Relaxed surfaces of Sc2Ru3RhAl4 (Amm2)

Miller indices refer to the conventional cell with roughly a = 4.5 Å, b = 4.5 Å, c = 14.8 Å. A slab's termination, or an adsorbate's site, needn't be the most stable one. Unless it was free, the lattice is the bulk crystal's, which may come from another functional.

A (001) slab (4 Al, 1 Rh, 3 Ru and 2 Sc atoms), relaxed in RPBE with the first 2 atoms held:
10
Lattice="4.5427 0 0 0 4.5408 0 0 0 20.8483" pbc="T T F"
Sc 0 0 10.452
Sc 2.271 2.27 10.466
Al 0 0 7.5
Al 2.271 2.27 7.505
Ru 0 2.27 8.609
Rh 2.271 0 8.69
Ru 2.271 0 12.187
Ru 0 2.27 12.168
Al 0 0 13.327
Al 2.271 2.27 13.332

A (001) slab with CO added as an adsorbate (8 Al, 1 C, 1 O, 2 Rh, 6 Ru and 4 Sc atoms), relaxed in RPBE with the first 12 atoms held:
22
Lattice="4.5427 4.5408 0 -4.5427 4.5408 0 0 0 20.8483" pbc="T T F"
Al 0 0 6.271
Al -2.271 2.27 6.266
Al 2.271 2.27 6.266
Al 0 4.541 6.271
Ru 0 2.27 7.43
Ru -2.271 4.541 7.412
Ru 2.271 4.541 7.412
Ru 0 6.811 7.43
Sc 0 0 9.146
Sc -2.271 2.27 9.132
Sc 2.271 2.27 9.132
Sc 0 4.541 9.146
Rh -2.272 4.54 10.941
Rh 2.271 4.54 10.941
Ru 0 6.811 10.898
Ru 0 2.269 12.061
Al 0 4.693 12.141
Al -2.12 6.811 12.136
Al 2.12 6.811 12.136
Al 0 8.927 12.143
C -0.001 2.269 13.917
O -0.001 2.27 15.091

A (001) slab with CO added as an adsorbate (8 Al, 1 C, 1 O, 2 Rh, 6 Ru and 4 Sc atoms), relaxed in RPBE with the first 12 atoms held:
22
Lattice="4.5427 4.5408 0 -4.5427 4.5408 0 0 0 20.8483" pbc="T T F"
Al 0 0 6.25
Al 0 4.541 6.25
Al -2.271 2.27 6.255
Al 2.271 2.27 6.255
Ru 0 2.27 7.359
Rh -2.271 4.541 7.44
Rh 2.271 4.541 7.44
Ru 0 6.811 7.359
Sc 0 0 9.202
Sc -2.271 2.27 9.216
Sc 2.271 2.27 9.216
Sc 0 4.541 9.202
Ru 2.27 4.54 10.81
Ru 0 2.272 10.928
Ru 0 6.812 10.927
Ru -2.271 4.542 11.659
Al 2.271 2.443 12.127
Al 0.17 4.542 12.121
Al 4.371 4.542 12.121
Al 2.27 6.639 12.126
C -2.272 4.541 13.528
O -2.273 4.54 14.708

A (001) slab (8 Al, 2 Rh, 6 Ru and 4 Sc atoms), relaxed in RPBE with the first 12 atoms held:
20
Lattice="4.5427 4.5408 0 -4.5427 4.5408 0 0 0 20.8483" pbc="T T F"
Al 0 0 6.271
Al -2.271 2.27 6.266
Al 2.271 2.27 6.266
Al 0 4.541 6.271
Ru 0 2.27 7.43
Ru -2.271 4.541 7.412
Ru 2.271 4.541 7.412
Ru 0 6.811 7.43
Sc 0 0 9.146
Sc -2.271 2.27 9.132
Sc 2.271 2.27 9.132
Sc 0 4.541 9.146
Rh -2.272 4.54 10.91
Rh 2.271 4.54 10.91
Ru 0 2.269 10.987
Ru 0 6.811 10.987
Al -2.272 2.27 12.093
Al 2.271 2.27 12.092
Al 0 4.54 12.097
Al 0 9.08 12.099
